Relaxed crystal structures

MgCoF5 (C2/c), relaxed in r2SCAN+U:
{"group": "C2/c", "cell": {"a": 8.386, "b": 6.11, "c": 7.275, "beta": 116.06}, "sites": [["Mg", "4e", 0, 0.4681, 0.25], ["Co", "4a", 0, 0, 0], ["F", "4e", 0, 0.126, 0.25], ["F", "8f", 0.0219, 0.3072, 0.9549], ["F", "8f", 0.2414, 0.036, 0.6326]]}

K5Co2F12 (C2/m), relaxed in r2SCAN+U:
{"group": "C2/m", "cell": {"a": 8.327, "b": 7.96, "c": 9.097, "beta": 92.3}, "sites": [["K", "2a", 0, 0, 0], ["K", "8j", 0.2291, 0.262, 0.3067], ["Co", "2b", 0, 0.5, 0], ["Co", "2c", 0, 0, 0.5], ["F", "4h", 0, 0.2318, 0.5], ["F", "4i", 0.0078, 0, 0.7074], ["F", "4i", 0.2222, 0, 0.4967], ["F", "4i", 0.2974, 0, 0.9256], ["F", "8j", 0.0481, 0.3396, 0.8715]]}

Na5Co2F12 (P1), relaxed in r2SCAN+U:
{"group": "P1", "cell": {"a": 5.425, "b": 5.658, "c": 7.845, "alpha": 88.33, "beta": 89.88, "gamma": 90.63}, "sites": [["Co", "1a", 0, 0, 0], ["Co", "1a", 0.4969, 0.5113, 0.5108], ["Na", "1a", 0.0008, 0.0299, 0.4896], ["Na", "1a", 0.489, 0.4893, 0.0297], ["Na", "1a", 0.5162, 0.9439, 0.239], ["Na", "1a", 0.4975, 0.0585, 0.7728], ["Na", "1a", 0.0198, 0.5746, 0.7734], ["F", "1a", 0.1189, 0.0433, 0.2256], ["F", "1a", 0.8984, 0.9583, 0.7601], ["F", "1a", 0.6965, 0.1674, 0.0347], ["F", "1a", 0.2862, 0.8066, 0.9497], ["F", "1a", 0.1814, 0.2681, 0.9241], ["F", "1a", 0.8189, 0.726, 0.052], ["F", "1a", 0.3812, 0.5583, 0.3024], ["F", "1a", 0.6161, 0.4641, 0.7231], ["F", "1a", 0.7607, 0.686, 0.4562], ["F", "1a", 0.2299, 0.3423, 0.574], ["F", "1a", 0.3437, 0.7781, 0.5734], ["F", "1a", 0.6377, 0.238, 0.4524]]}

Cs4Co3F12 (R-3m), relaxed in r2SCAN+U:
{"group": "R-3m", "cell": {"a": 6.303, "c": 31.355}, "sites": [["Co", "3b", 0, 0, 0.5], ["Co", "6c", 0, 0, 0.4153], ["Cs", "6c", 0, 0, 0.1175], ["Cs", "6c", 0, 0, 0.296], ["F", "18h", 0.1354, 0.8646, 0.4551], ["F", "18h", 0.8615, 0.1385, 0.3833]]}

K3CoF6 (C2/m), relaxed in r2SCAN+U:
{"group": "C2/m", "cell": {"a": 8.803, "b": 8.793, "c": 8.56, "beta": 90.88}, "sites": [["K", "2a", 0, 0, 0], ["K", "2d", 0, 0.5, 0.5], ["K", "8j", 0.2326, 0.2577, 0.2728], ["Co", "2b", 0, 0.5, 0], ["Co", "2c", 0, 0, 0.5], ["F", "4h", 0, 0.2197, 0.5], ["F", "4i", -0.0525, 0, 0.7106], ["F", "4i", 0.2181, 0, 0.548], ["F", "4i", 0.288, 0, 0.9487], ["F", "8j", 0.0253, 0.3435, 0.8431]]}
